Relaxed structures from a DFT study of randomly placed Si atoms on Ru sites in RuSi (Pm-3m); 2.8 per 100 lattice sites, or 6% of the Ru sites

They can include metastable forms, forms that only their symmetry keeps from distorting, and reference structures, such as a clean host or a free molecule. Many lattices were held, and may come from another functional. Learned potentials proposed many of the starting structures, and made any amorphous part.

A periodic cell (100 Ru and 112 Si atoms), relaxed in PBEsol with the lattice free:
212
Lattice="0.017 -11.6744 5.8563 2.916 -5.8333 -11.6963 14.6148 2.9032 2.9396" pbc="T T T"
Si 4.429 -7.276 -10.256
Si 8.993 -5.61 -8.998
Ru 2.842 -5.901 -8.793
Ru 5.749 -5.841 -8.759
Ru 11.623 -5.834 -8.766
Ru 5.96 -8.766 -8.652
Si 3.956 -9.828 -7.709
Si 7.645 -6.988 -7.617
Si 15.897 -4.23 -7.476
Si 4.285 -13.217 -7.399
Si 7.431 -10.293 -7.382
Si 10.253 -10.23 -7.284
Si 4.293 -7.285 -7.345
Si 10.24 -7.339 -7.268
Si 13.164 -7.294 -7.288
Si 4.364 -4.422 -7.297
Si 7.286 -4.406 -7.27
Si 13.12 -4.391 -7.304
Si 10.258 -4.366 -7.214
Si 5.686 -11.685 -6.072
Si 6.059 -8.612 -6.106
Si 17.155 -5.506 -5.987
Ru 14.676 -5.848 -5.867
Ru 14.554 -2.903 -5.939
Ru 2.939 -14.602 -5.845
Ru 5.844 -14.482 -5.832
Ru 3.026 -11.701 -5.841
Ru 8.761 -11.7 -5.828
Ru 11.696 -11.67 -5.837
Ru 8.719 -8.796 -5.806
Ru 11.699 -8.763 -5.828
Ru 14.62 -8.771 -5.835
Ru 5.886 -5.971 -5.821
Ru 3.005 -5.867 -5.807
Ru 11.719 -5.848 -5.828
Ru 5.842 -2.982 -5.832
Ru 2.919 -2.944 -5.841
Ru 8.769 -2.941 -5.824
Ru 11.674 -2.913 -5.836
Ru 2.982 -8.8 -5.707
Ru 8.798 -5.873 -5.735
Si 13.107 -1.412 -4.457
Si 7.205 -15.99 -4.395
Si 10.232 -13.116 -4.361
Si 13.147 -13.094 -4.401
Si 4.512 -10.157 -4.428
Si 10.219 -10.21 -4.379
Si 13.163 -10.221 -4.373
Si 16.09 -10.224 -4.366
Si 10.241 -7.325 -4.357
Si 13.18 -7.305 -4.378
Si 4.423 -4.441 -4.373
Si 7.318 -4.431 -4.36
Si 13.151 -4.412 -4.392
Si 10.229 -1.477 -4.366
Si 16.068 -1.476 -4.384
Si 4.351 -16.07 -4.35
Si 4.365 -13.15 -4.301
Si 7.31 -13.124 -4.333
Si 7.284 -10.249 -4.349
Si 4.409 -7.343 -4.336
Si 7.355 -7.307 -4.297
Si 16.062 -7.328 -4.342
Si 1.565 -4.354 -4.318
Si 10.245 -4.387 -4.341
Si 15.727 -4.043 -4.05
Ru 14.571 -14.56 -2.991
Ru 8.773 -14.673 -2.9
Ru 2.919 -14.618 -2.907
Ru 5.835 -14.6 -2.892
Ru 11.688 -14.578 -2.913
Ru 2.949 -11.686 -2.899
Ru 8.779 -11.71 -2.897
Ru 11.699 -11.674 -2.912
Ru 14.629 -11.678 -2.915
Ru 8.785 -8.783 -2.891
Ru 11.711 -8.765 -2.912
Ru 14.646 -8.796 -2.905
Ru 5.863 -5.888 -2.894
Ru 8.794 -5.851 -2.854
Ru 11.705 -5.853 -2.909
Ru 14.624 -5.924 -2.904
Ru 2.944 -5.846 -2.881
Ru 5.859 -2.982 -2.913
Ru 2.928 -2.925 -2.889
Ru 8.804 -2.937 -2.903
Ru 11.766 -2.916 -2.902
Ru 5.864 -11.698 -2.818
Ru 2.939 -8.772 -2.843
Ru 5.872 -8.788 -2.841
Si 14.375 -2.684 -2.655
Si 13.149 -13.11 -1.466
Si 16.062 -13.121 -1.453
Si 1.477 -10.229 -1.451
Si 10.246 -10.223 -1.457
Si 16.119 -10.206 -1.459
Si 1.467 -7.305 -1.467
Si 10.259 -7.31 -1.453
Si 10.217 -1.475 -1.459
Si 7.262 -1.444 -1.469
Si 4.398 -13.151 -1.417
Si 7.32 -13.165 -1.426
Si 10.231 -13.147 -1.444
Si 4.392 -10.238 -1.427
Si 7.324 -10.241 -1.42
Si 13.172 -10.22 -1.449
Si 4.398 -7.318 -1.425
Si 7.324 -7.312 -1.424
Si 13.178 -7.327 -1.448
Si 16.121 -7.331 -1.431
Si 13.134 -4.481 -1.406
Si 1.457 -4.384 -1.441
Si 4.398 -4.398 -1.438
Si 7.315 -4.402 -1.439
Si 10.257 -4.394 -1.449
Si 16.129 -4.447 -1.415
Si 1.466 -1.463 -1.45
Si 4.443 -1.437 -1.449
Si 13.007 -1.325 -1.302
Ru 14.621 -2.931 -0.054
Ru 2.931 -11.699 0.024
Ru 8.786 -11.695 0.016
Ru 11.691 -11.667 0.009
Ru 14.618 -11.668 0.014
Ru 2.924 -8.761 0.039
Ru 8.8 -8.766 0.009
Ru 11.713 -8.764 0.008
Ru 14.64 -8.771 0.022
Ru 5.854 -5.857 0.023
Ru 8.782 -5.857 0.033
Ru 11.699 -5.857 0.02
Ru 14.629 -5.865 0.025
Ru 2.927 -5.843 0.039
Ru 2.921 -2.917 0.02
Ru 5.852 -2.939 0.014
Ru 8.786 -2.941 0.004
Ru 11.691 -2.93 0.021
Ru 2.904 0.036 0.013
Ru 8.767 -0.005 0.009
Ru 11.648 0.021 0.041
Ru 5.859 -11.709 0.131
Ru 5.862 -8.778 0.051
Ru 14.608 -0.016 0.058
Ru 5.842 0.011 0.185
Si 4.318 -10.174 1.424
Si 7.41 -10.18 1.425
Si 7.366 -1.562 1.438
Si 1.477 -13.151 1.481
Si 4.359 -13.222 1.465
Si 7.364 -13.212 1.473
Si 1.465 -10.24 1.47
Si 10.251 -10.222 1.472
Si 13.177 -10.225 1.476
Si 16.089 -10.24 1.485
Si 1.472 -7.308 1.461
Si 4.38 -7.3 1.493
Si 7.337 -7.326 1.468
Si 10.246 -7.314 1.479
Si 13.173 -7.319 1.471
Si 1.486 -4.373 1.48
Si 4.391 -4.393 1.486
Si 7.332 -4.413 1.465
Si 10.23 -4.401 1.475
Si 13.173 -4.397 1.468
Si 4.365 -1.51 1.473
Si 10.214 -1.478 1.48
Si 13.161 -1.478 1.492
Si 10.204 1.469 1.474
Si 13.147 1.459 1.454
Si 5.849 -11.605 2.81
Ru 2.96 -11.685 2.948
Ru 8.788 -11.685 2.937
Ru 11.7 -11.672 2.944
Ru 5.869 -8.853 2.947
Ru 8.794 -8.768 2.935
Ru 11.712 -8.769 2.921
Ru 14.633 -8.805 2.942
Ru 5.881 -5.926 2.93
Ru 8.79 -5.856 2.943
Ru 11.71 -5.852 2.927
Ru 14.627 -5.869 2.933
Ru 5.925 -3.028 2.934
Ru 8.804 -2.939 2.942
Ru 11.698 -2.938 2.925
Ru 14.623 -2.944 2.904
Ru 11.654 -0.005 2.918
Ru 14.62 -11.757 2.97
Ru 2.926 -8.774 2.953
Ru 2.948 -5.883 3.006
Ru 14.59 -0.004 3.018
Si 1.471 -10.229 4.386
Si 4.386 -10.218 4.449
Si 7.332 -10.235 4.422
Si 10.245 -10.216 4.388
Si 13.165 -10.212 4.402
Si 4.464 -7.369 4.353
Si 7.329 -7.31 4.394
Si 10.27 -7.283 4.373
Si 13.154 -7.327 4.381
Si 10.246 -4.392 4.398
Si 13.158 -4.411 4.384
Si 13.123 -1.551 4.356
Ru 11.704 -8.757 5.832
Ru 8.809 -8.724 5.83
Ru 14.609 -5.911 5.843
Ru 14.622 -3.021 5.836
Ru 5.857 -8.751 5.878
Ru 14.635 -8.795 5.864
Ru 11.703 -5.842 5.852
Si 7.462 -10.079 7.201
Si 13.159 -7.306 7.306
Ru 14.614 -8.763 8.776

A periodic cell (100 Ru and 112 Si atoms), relaxed in PBEsol with the lattice free:
212
Lattice="-2.9146 5.8383 -11.6941 2.9105 -11.6794 -5.8473 -14.6028 -2.9328 0.0007" pbc="T T T"
Si -13.126 -7.304 -16.085
Si -7.278 -7.275 -16.102
Si -4.372 -7.311 -16.086
Si -10.259 -7.213 -16.12
Si -7.305 -4.366 -16.082
Si -1.413 -4.339 -16.058
Si -4.415 -4.361 -16.043
Si -8.994 -9.021 -14.843
Ru -11.592 -8.778 -14.626
Ru -14.588 -5.851 -14.617
Ru -11.687 -5.841 -14.62
Ru -5.829 -5.824 -14.629
Ru -2.877 -5.826 -14.621
Ru 0.053 -5.833 -14.628
Ru -8.768 -5.747 -14.636
Ru -14.605 -2.939 -14.628
Ru -11.688 -2.928 -14.607
Ru -8.761 -2.883 -14.601
Ru -5.844 -2.917 -14.611
Ru -2.915 -2.923 -14.618
Si -7.652 -7.569 -13.511
Si -4.356 -7.197 -13.264
Si -13.13 -10.219 -13.157
Si -13.129 -7.319 -13.17
Si -1.401 -7.248 -13.21
Si -13.138 -4.389 -13.154
Si -10.211 -4.375 -13.158
Si -4.387 -4.39 -13.159
Si -16.078 -1.504 -13.184
Si -13.143 -1.485 -13.167
Si -10.215 -1.474 -13.163
Si -7.294 -1.473 -13.157
Si -4.378 -1.472 -13.162
Si -1.456 -1.472 -13.167
Si -4.379 1.446 -13.164
Si -7.293 1.451 -13.163
Si -10.271 -10.275 -13.061
Si -10.231 -7.283 -13.134
Si -7.29 -4.415 -13.147
Si -1.446 -4.371 -13.149
Si -5.938 -8.58 -11.825
Ru -11.676 -8.77 -11.685
Ru -0.093 -8.755 -11.677
Si -2.899 -8.711 -11.692
Ru -14.596 -5.869 -11.7
Ru -11.69 -5.861 -11.704
Ru -5.809 -5.905 -11.676
Ru -2.892 -5.886 -11.688
Ru -8.751 -5.85 -11.686
Ru 0.011 -5.846 -11.694
Ru -14.6 -2.948 -11.722
Ru -11.667 -2.933 -11.693
Ru -8.75 -2.931 -11.664
Ru -5.831 -2.942 -11.696
Ru -2.925 -2.948 -11.7
Ru -14.632 -0.048 -11.737
Ru -11.688 -0.012 -11.715
Ru -8.745 -0.015 -11.704
Ru -5.828 -0.013 -11.698
Ru -2.92 -0.017 -11.702
Ru -14.603 2.903 -11.702
Ru -8.749 2.909 -11.701
Ru -5.835 2.909 -11.701
Ru -2.921 2.911 -11.704
Ru -8.704 -8.77 -11.58
Ru -11.684 2.909 -11.601
Si -13.278 1.294 -10.366
Si -10.251 -4.467 -10.31
Si -7.26 -4.416 -10.264
Si -1.474 -1.516 -10.289
Si -10.252 -1.41 -10.29
Si -10.122 1.42 -10.277
Si -1.485 1.478 -10.287
Si -13.145 -10.218 -10.223
Si -10.218 -10.209 -10.204
Si -7.3 -10.245 -10.188
Si -4.442 -10.221 -10.222
Si -13.14 -7.298 -10.223
Si -10.217 -7.31 -10.218
Si -7.346 -7.252 -10.166
Si -1.421 -7.237 -10.166
Si -13.146 -4.365 -10.21
Si -4.39 -4.407 -10.245
Si -1.452 -4.375 -10.228
Si -13.153 -1.538 -10.203
Si -7.265 -1.46 -10.244
Si -4.365 -1.476 -10.234
Si -16.06 1.444 -10.239
Si -4.367 1.446 -10.238
Si -7.266 1.455 -10.239
Si -4.358 4.359 -10.235
Si -4.393 -7.245 -10.141
Ru -11.685 -11.677 -8.775
Ru -8.775 -11.689 -8.758
Ru -5.853 -11.687 -8.761
Ru -11.687 -8.758 -8.765
Ru -5.842 -8.758 -8.754
Ru -2.923 -8.75 -8.796
Ru -0.009 -8.75 -8.774
Ru -14.598 -5.841 -8.764
Ru -11.67 -5.841 -8.768
Ru -2.92 -5.833 -8.758
Ru 0.006 -5.825 -8.757
Si -8.845 -2.961 -8.832
Ru -11.525 -2.916 -8.775
Ru -5.823 -2.929 -8.771
Ru -2.914 -2.931 -8.767
Ru -14.607 -0.03 -8.763
Ru -11.678 0.036 -8.781
Ru -8.734 -0.016 -8.78
Ru -5.797 -0.014 -8.773
Ru -2.844 -0.012 -8.77
Ru -8.652 2.918 -8.756
Ru -2.901 2.92 -8.763
Ru -8.763 -8.754 -8.724
Ru -8.766 -5.811 -8.748
Ru -5.849 -5.838 -8.744
Si -14.727 -2.938 -8.682
Ru -5.784 2.913 -8.739
Si -4.339 1.407 -7.356
Si -10.234 -13.147 -7.314
Si -13.144 -10.225 -7.301
Si -10.232 -10.212 -7.304
Si -7.309 -10.217 -7.297
Si -4.393 -10.217 -7.305
Si -1.512 -10.176 -7.34
Si 1.503 -10.174 -7.347
Si -13.137 -7.3 -7.3
Si -10.224 -7.304 -7.297
Si -7.309 -7.297 -7.28
Si -4.387 -7.295 -7.285
Si -1.465 -7.297 -7.291
Si -13.111 -4.397 -7.302
Si -7.304 -4.367 -7.281
Si -4.385 -4.378 -7.294
Si -1.457 -4.378 -7.294
Si -13.098 -1.462 -7.303
Si -7.309 -1.494 -7.31
Si -4.385 -1.474 -7.302
Si -10.223 -1.432 -7.266
Si -10.226 1.42 -7.316
Si -7.293 1.395 -7.346
Si -10.242 -4.422 -7.235
Si -1.514 -1.541 -7.243
Si -1.522 1.529 -7.228
Ru -11.681 -11.683 -5.85
Ru -8.778 -11.68 -5.855
Ru -5.849 -11.671 -5.859
Ru -2.917 -11.675 -5.858
Si 0.012 -11.631 -5.891
Ru -0.003 -8.786 -5.851
Ru -14.612 -2.93 -5.871
Ru -11.688 -8.77 -5.845
Ru -8.767 -8.762 -5.824
Ru -5.845 -8.756 -5.835
Ru -2.93 -8.754 -5.845
Ru -11.69 -5.856 -5.832
Ru -0.004 -5.85 -5.841
Ru -8.766 -5.849 -5.828
Ru -5.844 -5.84 -5.832
Ru -2.925 -5.839 -5.843
Ru -11.68 -2.925 -5.84
Ru -8.765 -2.937 -5.79
Ru -5.845 -2.916 -5.836
Ru -2.936 -2.928 -5.828
Ru -0.003 -2.93 -5.838
Ru -14.633 -0.011 -5.825
Ru -11.689 -0.003 -5.818
Ru -8.76 -0.023 -5.832
Ru -5.838 0.031 -5.845
Ru -2.931 0 -5.832
Si -10.227 -10.222 -4.383
Si -7.315 -10.196 -4.387
Si -13.147 -7.325 -4.382
Si -10.224 -7.309 -4.377
Si -7.305 -7.299 -4.371
Si -4.389 -7.293 -4.375
Si -1.466 -7.306 -4.384
Si 1.455 -7.302 -4.388
Si -13.146 -4.388 -4.388
Si -10.228 -4.391 -4.364
Si -7.307 -4.39 -4.369
Si -4.394 -4.388 -4.371
Si -1.466 -4.389 -4.382
Si -13.145 -1.476 -4.381
Si -10.224 -1.472 -4.362
Si -7.302 -1.46 -4.372
Si -4.394 -1.467 -4.377
Si -1.458 -1.464 -4.381
Si -1.468 1.452 -4.37
Si -4.359 1.414 -4.338
Ru -11.692 -5.856 -2.929
Ru -8.77 -5.847 -2.917
Ru -5.846 -5.825 -2.914
Ru -2.924 -5.843 -2.923
Ru -0.009 -5.849 -2.925
Ru -14.604 -2.935 -2.935
Ru -11.694 -2.931 -2.922
Ru -8.772 -2.925 -2.872
Ru -5.856 -2.918 -2.922
Ru -2.926 -2.926 -2.926
Ru -0.001 -2.931 -2.932
Ru -5.85 0.004 -2.926
Ru -2.918 -0.006 -2.895
Si -13.149 -4.397 -1.472
Si -10.232 -4.389 -1.48
Si -7.308 -4.382 -1.452
Si -10.219 -1.468 -1.451
Si -4.409 -1.492 -1.488
Si -1.432 -1.498 -1.489
Si -7.312 -1.468 -1.443
Ru -0.001 0.003 -0.008

A periodic cell (100 Ru and 112 Si atoms), relaxed in PBEsol with the lattice free:
212
Lattice="0.009 -5.8503 11.6918 -8.7425 8.7703 5.8366 -11.6678 -8.7732 -2.9308" pbc="T T T"
Si -13.108 -7.312 -1.482
Si -10.233 -7.397 -1.416
Ru -8.749 -5.841 -0.062
Ru -11.666 -8.782 0.003
Ru -14.572 -5.845 -0.01
Ru -11.658 -5.843 0.006
Ru -8.749 -2.909 0.046
Ru -5.826 -2.918 0.014
Si -13.128 -7.296 1.43
Si -16.044 -4.381 1.438
Si -4.366 -4.387 1.446
Si -10.206 -7.318 1.472
Si -13.122 -4.383 1.462
Si -10.201 -4.373 1.472
Si -7.293 -4.385 1.455
Si -16.01 -1.495 1.511
Si -7.285 -1.453 1.466
Si -4.362 -1.458 1.459
Si -1.453 -1.467 1.453
Si -13.148 -1.429 1.467
Si -10.203 -1.447 1.47
Si -4.365 1.459 1.457
Ru -11.69 -8.773 2.912
Ru -5.838 -5.856 2.895
Ru -14.585 -5.826 2.902
Ru -11.657 -5.842 2.908
Ru -8.742 -5.844 2.89
Ru -17.495 -2.957 2.903
Ru -14.573 -2.929 2.913
Ru -8.736 -2.917 2.934
Ru -5.828 -2.918 2.92
Ru -14.587 0.003 2.909
Ru -11.663 0.004 2.916
Ru -8.732 0.02 2.909
Ru -5.834 0.017 2.908
Ru -2.909 0.002 2.882
Ru -8.723 2.926 2.911
Ru -5.82 2.945 2.916
Ru -8.754 -8.763 2.979
Ru -11.659 -2.917 2.98
Ru -2.915 -2.943 2.96
Ru -17.492 -0.068 2.976
Si -10.315 -10.259 4.303
Si -13.133 -7.274 4.298
Si -7.26 -7.231 4.343
Si -4.442 -4.467 4.302
Si -13.181 -1.408 4.317
Si -10.134 -1.397 4.318
Si -4.396 -1.408 4.341
Si -10.222 -7.324 4.399
Si -16.039 -4.396 4.371
Si -13.132 -4.424 4.372
Si -10.176 -4.422 4.358
Si -7.281 -4.359 4.391
Si -18.957 -1.495 4.374
Si -16.037 -1.477 4.382
Si -7.27 -1.459 4.391
Si -1.459 -1.444 4.364
Si -16.033 1.46 4.366
Si -13.104 1.456 4.379
Si -10.191 1.47 4.374
Si -7.276 1.465 4.385
Si -4.377 1.481 4.359
Si -13.102 4.382 4.376
Si -10.197 4.375 4.367
Si -7.284 4.385 4.373
Si -8.576 -8.923 5.688
Si -2.991 -3.044 5.733
Ru -11.67 -11.699 5.823
Ru -11.885 -8.778 5.845
Ru -14.587 -5.883 5.843
Ru -11.671 -5.878 5.839
Ru -8.738 -5.799 5.833
Ru -5.83 -5.846 5.844
Ru -17.488 -2.936 5.815
Ru -14.551 -2.935 5.825
Ru -8.758 -2.898 5.845
Ru -5.776 -2.928 5.842
Si -11.616 -2.84 5.77
Ru -11.651 -0.053 5.832
Ru -14.571 -0.005 5.84
Ru -8.734 0.005 5.839
Ru -5.824 0.005 5.835
Ru -2.922 0.052 5.759
Ru -14.568 2.92 5.84
Ru -11.655 2.898 5.837
Ru -8.742 2.917 5.834
Ru -5.83 2.919 5.839
Ru -11.66 5.83 5.848
Ru -8.752 5.832 5.834
Ru -8.736 8.755 5.846
Ru -17.49 -0.011 5.879
Si -14.475 -8.702 5.975
Si -10.239 -10.091 7.182
Si -10.112 -7.407 7.214
Si -1.567 -1.538 7.241
Si -16.088 -7.269 7.325
Si -7.311 -7.309 7.334
Si -4.385 -7.319 7.307
Si -16.037 -4.394 7.282
Si -13.081 -4.393 7.272
Si -10.194 -4.41 7.318
Si -7.282 -4.378 7.306
Si -1.444 -4.419 7.343
Si -18.951 -1.467 7.292
Si -16.039 -1.467 7.282
Si -7.259 -1.467 7.296
Si -13.128 -1.441 7.32
Si -10.195 1.449 7.29
Si -16.048 1.455 7.274
Si -13.106 1.454 7.282
Si -7.27 1.452 7.288
Si -4.362 1.454 7.284
Si -10.2 4.375 7.293
Si -7.286 4.376 7.294
Si -13.067 -10.352 7.359
Si -13.05 -7.21 7.398
Si -4.391 -4.425 7.364
Si -10.155 -1.431 7.35
Si -4.281 -1.411 7.361
Ru -14.566 -8.784 8.698
Ru -17.489 -2.928 8.704
Ru -14.544 -2.943 8.719
Ru -11.659 2.905 8.745
Ru -8.73 2.905 8.745
Ru -8.744 5.838 8.747
Ru -11.574 -11.698 8.787
Ru -11.681 -8.758 8.79
Ru -5.823 -8.766 8.783
Ru -17.502 -5.865 8.796
Ru -5.836 -5.859 8.775
Ru -2.921 -5.891 8.766
Ru -14.584 -5.844 8.759
Ru -11.648 -5.828 8.791
Ru -8.743 -5.848 8.776
Ru -2.906 -3.004 8.834
Ru -11.649 -2.919 8.754
Ru -8.733 -2.925 8.762
Ru -5.821 -2.931 8.771
Ru -14.575 0.002 8.754
Ru -11.662 0 8.761
Ru -8.737 0.001 8.765
Ru -5.825 0.002 8.77
Ru -5.826 2.917 8.771
Si -8.976 -11.537 8.892
Ru -8.757 -8.801 8.872
Si -15.955 -7.403 10.134
Si -15.922 -1.548 10.09
Si -13.109 -10.242 10.218
Si -13.131 -7.284 10.249
Si -10.203 -7.283 10.232
Si -7.289 -7.307 10.244
Si -4.364 -7.319 10.231
Si -18.946 -4.365 10.213
Si -13.115 -4.389 10.235
Si -10.186 -4.373 10.235
Si -7.283 -4.387 10.219
Si -4.37 -4.414 10.245
Si -1.419 -4.413 10.248
Si -16.025 -4.328 10.203
Si -13.114 -1.469 10.233
Si -10.204 -1.471 10.219
Si -7.282 -1.475 10.216
Si -4.371 -1.505 10.228
Si -13.124 1.448 10.23
Si -10.204 1.454 10.22
Si -7.286 1.46 10.227
Si -10.149 4.314 10.155
Si -7.277 4.371 10.213
Si -7.226 -10.21 10.278
Si -10.294 -10.112 10.353
Si -17.376 -5.964 11.586
Ru -17.477 -2.756 11.562
Ru -8.76 5.821 11.649
Ru -14.571 -8.778 11.67
Ru -11.679 -8.74 11.738
Ru -14.645 -5.852 11.67
Ru -2.9 -5.864 11.678
Ru -11.676 -5.834 11.702
Ru -8.744 -5.842 11.694
Ru -5.823 -5.85 11.692
Ru -14.565 -2.915 11.664
Ru -11.657 -2.917 11.686
Ru -8.737 -2.922 11.681
Ru -5.816 -2.932 11.692
Ru -2.884 -2.942 11.715
Ru -14.646 0.001 11.68
Ru -11.686 0.009 11.684
Ru -8.759 -0.014 11.674
Ru -5.828 -0.019 11.675
Ru -8.747 2.91 11.677
Ru -11.658 2.958 11.662
Si -18.846 -4.458 13.027
Si -13.134 -4.39 13.135
Si -10.194 -4.376 13.148
Si -7.276 -4.373 13.134
Si -13.117 -1.463 13.145
Si -7.28 -1.464 13.146
Si -4.361 -1.473 13.147
Si -7.338 1.41 13.101
Si -10.21 1.454 13.141
Si -10.194 -1.472 13.153
Si -16.194 -4.216 13.277
Si -16.026 -1.545 13.269
Ru -14.485 -2.928 14.619
Ru -11.617 -2.934 14.608
Ru -11.655 -0.019 14.606
Ru -8.738 -0.01 14.603
Ru -5.82 0.044 14.589
Ru -8.75 2.9 14.601
Si -10.193 1.448 16.065
Si -7.29 1.439 16.098
